Relaxed structures from a DFT study of these cases:
- WF6 adsorbed on a full inhibitor layer of aniline (bound by aniline → C6H6N* + ½ H2; 4.5 per nm²) on bare TiN(100)
- the reaction WF6 → WF5* + F* at a full inhibitor layer of aniline (bound by aniline → C6H6N* + ½ H2; 4.5 per nm²) on bare TiN(100)
- the reaction [C6H6N]* + WF6 → F* + [C6H6N]WF5 at a full inhibitor layer of aniline (bound by aniline → C6H6N* + ½ H2; 4.5 per nm²) on bare TiN(100)
- WF6 adsorbed on a full inhibitor layer of aniline (bound by aniline → C6H6N* + ½ H2; 4.5 per nm²), less one molecule per cell, on bare TiN(100)
- the reaction WF6 → WF5* + F* at a full inhibitor layer of aniline (bound by aniline → C6H6N* + ½ H2; 4.5 per nm²), less one molecule per cell, on bare TiN(100)
- the reaction WF6 → WF6* (between the inhibitors) at a full inhibitor layer of aniline (bound by aniline → C6H6N* + ½ H2; 4.5 per nm²), less one molecule per cell, on bare TiN(100)
- the reaction [C6H5N]H* + WF6 → [C6H5N]WF5* + HF at a full inhibitor layer of aniline (bound by aniline → C6H6N* + ½ H2; 4.5 per nm²), less one molecule per cell, on bare TiN(100)

They can include metastable forms and reference structures, such as a clean host or a free molecule. Learned potentials proposed many of the starting structures, and made any amorphous part.

A slab (C48F6H48N88Ti80W), relaxed in r2SCAN+rVV10 with the first 80 atoms held:
271
Lattice="13.3585 0 0 0 13.3585 0 0 0 30" pbc="T T F"
N 0 0 6
N 6.679 0 6
Ti 4.676 0.668 6
Ti 11.355 0.668 6
N 2.672 1.336 6
N 9.351 1.336 6
Ti 0.668 2.004 6
Ti 7.347 2.004 6
N 5.343 2.672 6
N 12.023 2.672 6
Ti 3.34 3.34 6
Ti 10.019 3.34 6
N 1.336 4.008 6
N 8.015 4.008 6
Ti 6.011 4.676 6
Ti 12.691 4.676 6
N 4.008 5.343 6
N 10.687 5.343 6
Ti 2.004 6.011 6
Ti 8.683 6.011 6
N 0 6.679 6
N 6.679 6.679 6
Ti 4.676 7.347 6
Ti 11.355 7.347 6
N 2.672 8.015 6
N 9.351 8.015 6
Ti 0.668 8.683 6
Ti 7.347 8.683 6
N 5.343 9.351 6
N 12.023 9.351 6
Ti 3.34 10.019 6
Ti 10.019 10.019 6
N 1.336 10.687 6
N 8.015 10.687 6
Ti 6.011 11.355 6
Ti 12.691 11.355 6
N 4.008 12.023 6
N 10.687 12.023 6
Ti 2.004 12.691 6
Ti 8.683 12.691 6
Ti 0 0 8.112
Ti 6.679 0 8.112
N 4.676 0.668 8.112
N 11.355 0.668 8.112
Ti 2.672 1.336 8.112
Ti 9.351 1.336 8.112
N 0.668 2.004 8.112
N 7.347 2.004 8.112
Ti 5.343 2.672 8.112
Ti 12.023 2.672 8.112
N 3.34 3.34 8.112
N 10.019 3.34 8.112
Ti 1.336 4.008 8.112
Ti 8.015 4.008 8.112
N 6.011 4.676 8.112
N 12.691 4.676 8.112
Ti 4.008 5.343 8.112
Ti 10.687 5.343 8.112
N 2.004 6.011 8.112
N 8.683 6.011 8.112
Ti 0 6.679 8.112
Ti 6.679 6.679 8.112
N 4.676 7.347 8.112
N 11.355 7.347 8.112
Ti 2.672 8.015 8.112
Ti 9.351 8.015 8.112
N 0.668 8.683 8.112
N 7.347 8.683 8.112
Ti 5.343 9.351 8.112
Ti 12.023 9.351 8.112
N 3.34 10.019 8.112
N 10.019 10.019 8.112
Ti 1.336 10.687 8.112
Ti 8.015 10.687 8.112
N 6.011 11.355 8.112
N 12.691 11.355 8.112
Ti 4.008 12.023 8.112
Ti 10.687 12.023 8.112
N 2.004 12.691 8.112
N 8.683 12.691 8.112
Ti 4.7 0.651 10.221
Ti 11.378 0.651 10.223
N 2.678 1.329 10.238
N 9.357 1.329 10.238
Ti 0.67 2.003 10.23
Ti 7.35 2.003 10.23
N 5.338 2.679 10.243
N 12.017 2.679 10.242
Ti 3.311 3.355 10.223
Ti 9.99 3.354 10.222
Ti 6.057 4.688 10.23
Ti 12.736 4.688 10.23
N 10.687 5.343 10.249
Ti 1.96 6.004 10.222
Ti 8.639 6.003 10.221
Ti 4.701 7.329 10.222
Ti 11.381 7.33 10.221
N 2.679 8.007 10.239
N 9.358 8.008 10.238
Ti 0.67 8.682 10.231
Ti 7.349 8.681 10.229
N 5.338 9.357 10.242
N 12.017 9.358 10.243
Ti 3.31 10.033 10.222
Ti 9.99 10.035 10.222
Ti 6.057 11.366 10.228
Ti 12.736 11.367 10.23
N 4.007 12.022 10.249
N 10.687 12.022 10.249
Ti 1.96 12.682 10.221
Ti 8.64 12.684 10.221
N 6.676 0.007 10.257
N 13.356 0.007 10.258
N 1.338 4.001 10.255
N 8.017 4.001 10.254
N 4.007 5.343 10.25
N 6.677 6.686 10.258
N 13.356 6.686 10.259
N 1.338 10.68 10.255
N 8.018 10.68 10.254
Ti 2.664 1.341 12.225
Ti 9.34 1.34 12.229
Ti 5.351 2.663 12.225
Ti 12.03 2.663 12.224
Ti 4.003 5.346 12.241
Ti 10.682 5.345 12.24
Ti 2.664 8.02 12.227
Ti 9.346 8.021 12.224
Ti 5.35 9.341 12.224
Ti 12.03 9.343 12.225
Ti 4.002 12.024 12.239
Ti 10.681 12.025 12.239
N 4.645 0.668 12.325
N 11.325 0.668 12.326
N 0.671 2.005 12.329
N 7.349 2.005 12.329
N 3.361 3.332 12.335
N 10.041 3.332 12.33
N 6.006 4.68 12.341
N 12.685 4.68 12.339
N 2.015 6.016 12.325
N 8.696 6.016 12.325
N 4.647 7.347 12.328
N 11.325 7.348 12.326
N 0.671 8.684 12.332
N 7.351 8.684 12.328
N 3.362 10.01 12.333
N 10.04 10.01 12.335
N 6.004 11.358 12.336
N 12.685 11.359 12.34
N 2.016 12.695 12.323
N 8.693 12.696 12.323
Ti 1.37 4.002 12.541
Ti 8.049 4.003 12.54
Ti 6.653 6.672 12.536
Ti 13.329 6.672 12.535
Ti 1.371 10.681 12.54
Ti 8.047 10.681 12.539
Ti 13.331 13.35 12.527
Ti 6.649 13.35 12.526
H 2.869 1.752 14.439
H 9.633 1.774 14.388
H 2.883 8.431 14.429
H 9.486 8.409 14.447
N 6.573 0.165 14.487
N 13.27 0.177 14.489
N 1.432 4.036 14.498
N 8.119 4.012 14.495
N 13.258 6.846 14.497
N 6.595 6.859 14.495
N 1.444 10.714 14.497
N 8.104 10.725 14.491
H 5.145 4.603 14.621
H 11.808 4.587 14.604
H 5.152 11.245 14.604
H 11.866 11.251 14.608
H 0.465 0.984 14.774
H 7.138 0.962 14.778
H 1.036 4.918 14.822
H 7.716 4.881 14.846
H 0.468 7.64 14.788
H 7.164 7.656 14.779
H 1.056 11.598 14.826
H 7.714 11.614 14.803
C 2.473 2.032 15.414
C 9.182 1.992 15.355
C 2.483 8.704 15.404
C 9.147 8.733 15.43
C 8.452 3.183 15.536
C 11.872 5.128 15.543
C 5.205 11.794 15.539
C 11.92 11.798 15.545
C 1.767 3.241 15.564
C 5.214 5.149 15.557
C 5.956 6.345 15.605
C 12.612 6.325 15.6
C 1.778 9.913 15.559
C 8.455 9.952 15.567
C 5.925 13.003 15.588
C 12.637 13.009 15.594
H 10.039 0.237 16.232
H 3.319 0.297 16.338
H 3.338 6.968 16.32
C 9.487 1.15 16.416
H 10.03 7.03 16.38
C 2.787 1.226 16.499
C 2.801 7.895 16.485
C 9.506 7.967 16.528
H 10.813 3.623 16.634
H 4.181 10.275 16.641
H 10.891 10.281 16.644
H 4.16 3.651 16.661
C 4.68 4.598 16.715
C 11.336 4.569 16.696
C 4.68 11.233 16.695
C 11.392 11.237 16.7
C 6.031 0.292 16.835
C 12.744 0.297 16.842
H 6.553 1.24 16.888
H 13.265 1.247 16.896
C 8.087 3.511 16.86
C 1.423 3.619 16.881
C 6.085 6.988 16.852
C 12.735 6.958 16.854
H 6.636 7.92 16.909
H 13.275 7.896 16.914
C 1.438 10.286 16.878
C 8.145 10.365 16.881
H 7.557 4.439 17.042
H 0.897 4.555 17.035
H 0.916 11.223 17.038
H 7.618 11.303 17.022
C 9.106 1.49 17.708
C 2.435 1.618 17.785
C 2.45 8.28 17.774
C 9.208 8.406 17.813
C 8.42 2.685 17.919
C 4.836 5.234 17.942
C 11.487 5.195 17.929
C 4.82 11.87 17.924
C 11.529 11.876 17.928
C 1.76 2.825 17.963
C 5.535 6.438 17.997
C 12.185 6.398 17.994
C 1.775 9.486 17.956
C 8.521 9.607 17.976
C 5.494 13.088 17.98
C 12.204 13.093 17.985
H 9.349 0.836 18.536
H 2.685 0.99 18.631
H 2.702 7.649 18.616
H 9.512 7.82 18.668
H 11.065 4.749 18.821
H 4.43 4.791 18.843
H 4.415 11.417 18.82
H 11.116 11.426 18.822
H 5.605 0.251 18.925
H 12.308 0.257 18.929
H 8.133 2.974 18.923
H 12.296 6.909 18.944
H 5.662 6.953 18.942
H 1.485 3.152 18.959
H 1.501 9.808 18.955
H 8.274 9.955 18.972
F 8.368 5.606 19.088
F 7.605 7.515 20.712
F 10.05 6.563 20.835
W 8.343 5.82 20.931
F 6.639 5.083 20.98
F 9.092 4.127 21.11
F 8.335 6.03 22.768

A slab (C48F6H48N88Ti80W), relaxed in r2SCAN+rVV10 with the first 80 atoms held:
271
Lattice="13.3585 0 0 0 13.3585 0 0 0 30" pbc="T T F"
N 0 0 6
N 6.679 0 6
Ti 4.676 0.668 6
Ti 11.355 0.668 6
N 2.672 1.336 6
N 9.351 1.336 6
Ti 0.668 2.004 6
Ti 7.347 2.004 6
N 5.343 2.672 6
N 12.023 2.672 6
Ti 3.34 3.34 6
Ti 10.019 3.34 6
N 1.336 4.008 6
N 8.015 4.008 6
Ti 6.011 4.676 6
Ti 12.691 4.676 6
N 4.008 5.343 6
N 10.687 5.343 6
Ti 2.004 6.011 6
Ti 8.683 6.011 6
N 0 6.679 6
N 6.679 6.679 6
Ti 4.676 7.347 6
Ti 11.355 7.347 6
N 2.672 8.015 6
N 9.351 8.015 6
Ti 0.668 8.683 6
Ti 7.347 8.683 6
N 5.343 9.351 6
N 12.023 9.351 6
Ti 3.34 10.019 6
Ti 10.019 10.019 6
N 1.336 10.687 6
N 8.015 10.687 6
Ti 6.011 11.355 6
Ti 12.691 11.355 6
N 4.008 12.023 6
N 10.687 12.023 6
Ti 2.004 12.691 6
Ti 8.683 12.691 6
Ti 0 0 8.112
Ti 6.679 0 8.112
N 4.676 0.668 8.112
N 11.355 0.668 8.112
Ti 2.672 1.336 8.112
Ti 9.351 1.336 8.112
N 0.668 2.004 8.112
N 7.347 2.004 8.112
Ti 5.343 2.672 8.112
Ti 12.023 2.672 8.112
N 3.34 3.34 8.112
N 10.019 3.34 8.112
Ti 1.336 4.008 8.112
Ti 8.015 4.008 8.112
N 6.011 4.676 8.112
N 12.691 4.676 8.112
Ti 4.008 5.343 8.112
Ti 10.687 5.343 8.112
N 2.004 6.011 8.112
N 8.683 6.011 8.112
Ti 0 6.679 8.112
Ti 6.679 6.679 8.112
N 4.676 7.347 8.112
N 11.355 7.347 8.112
Ti 2.672 8.015 8.112
Ti 9.351 8.015 8.112
N 0.668 8.683 8.112
N 7.347 8.683 8.112
Ti 5.343 9.351 8.112
Ti 12.023 9.351 8.112
N 3.34 10.019 8.112
N 10.019 10.019 8.112
Ti 1.336 10.687 8.112
Ti 8.015 10.687 8.112
N 6.011 11.355 8.112
N 12.691 11.355 8.112
Ti 4.008 12.023 8.112
Ti 10.687 12.023 8.112
N 2.004 12.691 8.112
N 8.683 12.691 8.112
Ti 4.7 0.652 10.221
Ti 11.378 0.651 10.222
N 2.678 1.33 10.238
N 9.357 1.329 10.238
Ti 0.671 2.003 10.23
Ti 7.35 2.003 10.231
N 5.338 2.679 10.242
N 12.017 2.678 10.242
Ti 3.311 3.355 10.222
Ti 9.99 3.354 10.222
Ti 6.057 4.687 10.228
Ti 12.737 4.687 10.228
N 10.687 5.343 10.25
Ti 1.96 6.005 10.221
Ti 8.64 6.005 10.22
Ti 4.701 7.33 10.222
Ti 11.381 7.331 10.221
N 2.678 8.008 10.238
N 9.358 8.009 10.238
Ti 0.67 8.682 10.231
Ti 7.35 8.681 10.23
N 5.338 9.357 10.241
N 12.017 9.358 10.242
Ti 3.31 10.033 10.222
Ti 9.99 10.034 10.221
Ti 6.057 11.365 10.227
Ti 12.736 11.366 10.229
N 4.008 12.022 10.249
N 10.687 12.023 10.25
Ti 1.961 12.684 10.22
Ti 8.64 12.685 10.22
N 6.677 0.006 10.257
N 13.356 0.006 10.257
N 1.339 4.002 10.255
N 8.018 4.002 10.254
N 4.008 5.343 10.25
N 6.677 6.685 10.258
N 13.357 6.686 10.258
N 1.338 10.681 10.255
N 8.018 10.681 10.253
Ti 2.663 1.342 12.226
Ti 9.34 1.341 12.23
Ti 5.352 2.663 12.225
Ti 12.032 2.663 12.224
Ti 4.003 5.346 12.241
Ti 10.682 5.346 12.24
Ti 2.662 8.02 12.227
Ti 9.345 8.021 12.225
Ti 5.352 9.342 12.224
Ti 12.031 9.343 12.225
Ti 4.002 12.024 12.239
Ti 10.681 12.025 12.24
N 4.645 0.669 12.325
N 11.325 0.669 12.326
N 0.671 2.005 12.329
N 7.349 2.004 12.329
N 3.362 3.332 12.334
N 10.042 3.333 12.329
N 6.006 4.681 12.342
N 12.685 4.68 12.34
N 2.016 6.017 12.324
N 8.696 6.016 12.324
N 4.647 7.348 12.327
N 11.325 7.348 12.326
N 0.671 8.684 12.332
N 7.351 8.684 12.328
N 3.362 10.011 12.332
N 10.04 10.011 12.334
N 6.004 11.359 12.337
N 12.685 11.359 12.34
N 2.016 12.695 12.322
N 8.694 12.696 12.322
Ti 1.37 4.003 12.539
Ti 8.05 4.004 12.539
Ti 6.653 6.671 12.537
Ti 13.329 6.67 12.536
Ti 1.371 10.682 12.538
Ti 8.048 10.682 12.537
Ti 6.649 13.348 12.526
Ti 13.331 13.348 12.527
H 2.885 1.759 14.433
H 9.651 1.78 14.383
H 2.904 8.439 14.423
H 9.501 8.416 14.448
N 6.574 0.16 14.486
N 13.271 0.175 14.486
N 1.435 4.034 14.496
N 8.121 4.009 14.493
N 13.258 6.842 14.496
N 6.597 6.858 14.493
N 1.445 10.71 14.496
N 8.107 10.725 14.489
H 5.147 4.6 14.618
H 11.807 4.581 14.603
H 5.169 11.229 14.605
H 11.866 11.249 14.61
H 0.467 0.983 14.77
H 7.137 0.959 14.776
H 1.038 4.915 14.821
H 7.719 4.876 14.846
H 0.468 7.637 14.787
H 7.163 7.657 14.777
H 1.053 11.592 14.826
H 7.719 11.616 14.8
C 9.191 1.99 15.349
C 2.481 2.031 15.407
C 2.494 8.703 15.398
C 9.157 8.738 15.43
C 8.454 3.177 15.532
C 11.876 5.12 15.544
C 5.213 11.784 15.538
C 11.923 11.797 15.546
C 1.771 3.237 15.56
C 5.219 5.144 15.556
C 5.964 6.339 15.605
C 12.618 6.316 15.601
C 1.782 9.908 15.556
C 8.46 9.954 15.566
C 5.928 12.997 15.587
C 12.64 13.008 15.594
H 10.051 0.234 16.223
H 3.329 0.294 16.326
H 3.358 6.97 16.311
C 9.493 1.144 16.408
H 10.047 7.04 16.383
C 2.795 1.221 16.49
C 2.815 7.892 16.478
C 9.519 7.974 16.529
H 10.819 3.614 16.635
H 4.188 10.266 16.641
H 10.892 10.283 16.647
H 4.162 3.647 16.658
C 4.686 4.592 16.713
C 11.344 4.559 16.697
C 4.685 11.226 16.695
C 11.395 11.239 16.702
C 6.029 0.288 16.832
C 12.751 0.297 16.84
H 6.547 1.239 16.883
H 13.272 1.246 16.892
C 8.08 3.496 16.855
C 1.425 3.61 16.877
C 12.746 6.946 16.855
C 6.101 6.976 16.854
H 6.656 7.906 16.911
H 13.287 7.884 16.915
C 1.438 10.275 16.875
C 8.146 10.368 16.879
H 7.544 4.42 17.038
H 0.896 4.544 17.034
H 0.909 11.208 17.037
H 7.615 11.303 17.018
C 9.105 1.477 17.699
C 2.44 1.608 17.777
C 2.459 8.272 17.766
C 9.22 8.415 17.813
C 8.412 2.667 17.912
C 4.849 5.223 17.942
C 11.503 5.18 17.931
C 4.819 11.867 17.921
C 11.533 11.879 17.929
C 1.762 2.813 17.957
C 5.553 6.424 17.999
C 12.202 6.383 17.997
C 1.778 9.474 17.952
C 8.526 9.613 17.975
C 5.489 13.087 17.977
C 12.21 13.096 17.984
H 9.347 0.819 18.525
H 2.689 0.977 18.62
H 2.714 7.64 18.607
H 9.527 7.833 18.669
H 11.088 4.73 18.825
H 4.442 4.779 18.842
H 4.41 11.416 18.817
H 11.12 11.431 18.824
H 5.594 0.253 18.92
H 12.315 0.261 18.928
H 8.116 2.949 18.916
H 5.686 6.935 18.946
H 12.318 6.891 18.948
H 1.484 3.136 18.955
F 8.426 5.612 19.039
H 1.499 9.791 18.951
H 8.277 9.962 18.971
F 7.57 7.399 20.748
F 10.072 6.606 20.804
F 6.772 4.894 20.927
W 8.42 5.75 20.889
F 9.286 4.107 20.992
F 8.418 5.886 22.732

A slab (C48F6H48N88Ti80W), relaxed in r2SCAN+rVV10 with the first 80 atoms held:
271
Lattice="13.3585 0 0 0 13.3585 0 0 0 30" pbc="T T F"
N 0 0 6
N 6.679 0 6
Ti 4.676 0.668 6
Ti 11.355 0.668 6
N 2.672 1.336 6
N 9.351 1.336 6
Ti 0.668 2.004 6
Ti 7.347 2.004 6
N 5.343 2.672 6
N 12.023 2.672 6
Ti 3.34 3.34 6
Ti 10.019 3.34 6
N 1.336 4.008 6
N 8.015 4.008 6
Ti 6.011 4.676 6
Ti 12.691 4.676 6
N 4.008 5.343 6
N 10.687 5.343 6
Ti 2.004 6.011 6
Ti 8.683 6.011 6
N 0 6.679 6
N 6.679 6.679 6
Ti 4.676 7.347 6
Ti 11.355 7.347 6
N 2.672 8.015 6
N 9.351 8.015 6
Ti 0.668 8.683 6
Ti 7.347 8.683 6
N 5.343 9.351 6
N 12.023 9.351 6
Ti 3.34 10.019 6
Ti 10.019 10.019 6
N 1.336 10.687 6
N 8.015 10.687 6
Ti 6.011 11.355 6
Ti 12.691 11.355 6
N 4.008 12.023 6
N 10.687 12.023 6
Ti 2.004 12.691 6
Ti 8.683 12.691 6
Ti 0 0 8.112
Ti 6.679 0 8.112
N 4.676 0.668 8.112
N 11.355 0.668 8.112
Ti 2.672 1.336 8.112
Ti 9.351 1.336 8.112
N 0.668 2.004 8.112
N 7.347 2.004 8.112
Ti 5.343 2.672 8.112
Ti 12.023 2.672 8.112
N 3.34 3.34 8.112
N 10.019 3.34 8.112
Ti 1.336 4.008 8.112
Ti 8.015 4.008 8.112
N 6.011 4.676 8.112
N 12.691 4.676 8.112
Ti 4.008 5.343 8.112
Ti 10.687 5.343 8.112
N 2.004 6.011 8.112
N 8.683 6.011 8.112
Ti 0 6.679 8.112
Ti 6.679 6.679 8.112
N 4.676 7.347 8.112
N 11.355 7.347 8.112
Ti 2.672 8.015 8.112
Ti 9.351 8.015 8.112
N 0.668 8.683 8.112
N 7.347 8.683 8.112
Ti 5.343 9.351 8.112
Ti 12.023 9.351 8.112
N 3.34 10.019 8.112
N 10.019 10.019 8.112
Ti 1.336 10.687 8.112
Ti 8.015 10.687 8.112
N 6.011 11.355 8.112
N 12.691 11.355 8.112
Ti 4.008 12.023 8.112
Ti 10.687 12.023 8.112
N 2.004 12.691 8.112
N 8.683 12.691 8.112
Ti 11.376 0.648 10.213
N 2.673 1.341 10.246
N 9.354 1.328 10.229
Ti 0.686 1.996 10.227
Ti 7.35 2.033 10.216
N 12.023 2.675 10.236
Ti 9.992 3.348 10.208
Ti 3.332 3.376 10.226
Ti 6.03 4.677 10.247
Ti 12.73 4.694 10.214
N 10.686 5.344 10.245
Ti 1.975 5.991 10.221
Ti 8.635 6.005 10.224
Ti 4.707 7.308 10.209
Ti 11.379 7.333 10.216
N 2.681 8.009 10.228
N 9.358 8.007 10.238
Ti 0.667 8.676 10.215
Ti 7.354 8.683 10.234
N 5.338 9.346 10.238
N 12.016 9.357 10.241
Ti 9.987 10.03 10.224
Ti 3.317 10.051 10.214
N 1.337 10.678 10.248
Ti 6.044 11.351 10.223
Ti 12.734 11.363 10.22
N 10.691 12.017 10.238
Ti 1.973 12.679 10.225
Ti 8.66 12.678 10.223
N 6.667 0.012 10.258
N 13.356 0.002 10.251
Ti 4.655 0.683 10.34
N 5.34 2.678 10.277
N 1.335 4.003 10.25
N 8.014 4.012 10.26
N 4.01 5.346 10.267
N 0.001 6.685 10.251
N 6.681 6.681 10.265
N 8.015 10.682 10.254
N 4.011 12.033 10.259
Ti 9.344 1.339 12.237
Ti 12.03 2.653 12.208
Ti 10.697 5.354 12.232
Ti 2.671 8.027 12.206
Ti 9.346 8.027 12.225
Ti 5.37 9.348 12.216
Ti 12.03 9.345 12.226
Ti 10.662 12.024 12.228
N 11.334 0.662 12.321
Ti 2.618 1.376 12.315
N 0.634 2.007 12.299
N 7.388 1.996 12.276
N 10.056 3.338 12.292
N 3.347 3.354 12.301
N 12.672 4.682 12.34
N 1.987 6.028 12.281
N 8.703 6.013 12.329
N 11.325 7.348 12.316
N 4.664 7.363 12.288
N 0.681 8.686 12.295
N 7.354 8.688 12.341
N 3.371 9.995 12.308
N 10.031 10.009 12.346
N 6.015 11.348 12.333
N 12.684 11.342 12.341
Ti 3.989 11.962 12.322
N 1.99 12.665 12.258
N 8.682 12.702 12.337
Ti 6.707 13.342 12.261
Ti 5.366 2.712 12.365
N 6.023 4.697 12.38
Ti 8.09 4.001 12.517
Ti 3.988 5.363 12.456
Ti 13.333 6.704 12.542
N 4.68 0.667 12.603
Ti 1.302 4.028 12.554
Ti 6.658 6.644 12.605
Ti 1.369 10.651 12.55
Ti 8.041 10.69 12.556
Ti 13.315 13.292 12.55
H 10.007 1.824 14.118
F 2.421 1.164 14.247
F 5.769 2.316 14.309
F 3.82 5.471 14.269
H 3.087 8.199 14.327
F 3.987 12.259 14.3
N 8.299 3.9 14.492
N 1.413 4.014 14.47
N 13.263 7.04 14.46
H 9.232 8.411 14.499
N 1.604 10.544 14.474
N 8.112 10.859 14.519
N 13.328 13.301 14.502
H 11.465 5.049 14.636
N 6.661 6.872 14.551
H 2.291 4.506 14.664
H 0.591 7.746 14.721
H 7.096 7.787 14.675
H 11.743 11.132 14.65
H 0.572 0.719 14.771
W 4.379 0.862 14.765
H 12.492 2.624 14.785
H 7.736 11.753 14.831
H 1.285 11.435 14.853
C 9.37 1.765 14.998
H 7.898 4.7 14.975
H 5.675 4.441 15.211
C 2.724 8.517 15.304
C 8.63 2.911 15.373
C 9.096 8.855 15.483
C 2.068 9.749 15.496
C 11.62 5.616 15.552
C 12.559 6.657 15.575
C 8.553 10.143 15.606
C 12.086 11.515 15.608
C 12.921 12.645 15.645
H 10.223 13.236 15.563
F 3.931 2.443 15.688
C 13.012 2.882 15.707
C 0.855 3.602 15.651
H 5.205 11.067 15.711
N 5.951 0.28 15.759
H 6.744 0.918 15.83
C 6.256 6.432 15.804
C 9.633 0.728 15.89
C 5.757 5.14 16.029
F 3.412 0.149 16.227
H 3.518 6.732 16.165
H 9.811 7.104 16.45
C 3.03 7.677 16.369
C 9.436 8.104 16.592
C 8.275 2.996 16.742
H 10.323 4.355 16.684
C 11.009 5.189 16.721
H 11.134 9.957 16.71
C 5.416 11.443 16.703
H 2.425 4.466 16.839
C 12.801 7.294 16.808
H 0.137 8.125 16.837
H 6.715 8.312 16.753
C 1.852 10.14 16.833
C 11.735 10.853 16.772
H 0.743 0.527 16.947
H 11.523 1.974 16.938
C 12.457 2.518 16.921
C 1.487 3.921 16.87
C 6.346 7.304 16.906
C 8.459 10.667 16.909
C 5.845 12.759 16.867
C 0.033 13.07 16.904
H 1.414 11.11 17.018
H 8.086 11.674 17.038
H 7.764 3.885 17.089
C 9.228 0.816 17.212
C 5.344 4.753 17.297
H 4.943 3.755 17.426
C 8.591 1.986 17.631
C 2.726 8.053 17.67
H 4.925 9.602 17.662
C 5.265 10.619 17.807
H 9.46 0.021 17.91
C 11.302 5.788 17.939
C 9.281 8.62 17.873
C 2.164 9.308 17.891
C 12.195 6.855 17.969
C 8.803 9.916 18.019
C 12.152 11.325 18.013
C 13.087 2.846 18.115
C 0.929 3.549 18.078
C 12.98 12.441 18.067
C 5.96 6.9 18.171
C 6.109 13.239 18.151
H 6.388 0.917 18.278
C 5.448 5.622 18.379
H 2.954 7.388 18.493
H 8.328 2.111 18.676
H 9.537 8.015 18.734
H 10.838 5.424 18.848
H 12.425 7.353 18.905
H 1.958 9.647 18.901
H 11.85 10.81 18.917
H 1.434 3.814 19
H 6.047 7.599 18.996
H 8.692 10.356 19.004
H 13.346 12.808 19.02
H 12.643 2.557 19.06
C 5.543 11.091 19.082
C 5.967 12.405 19.251
H 5.133 5.309 19.367
H 5.425 10.441 19.942
H 6.166 12.793 20.243
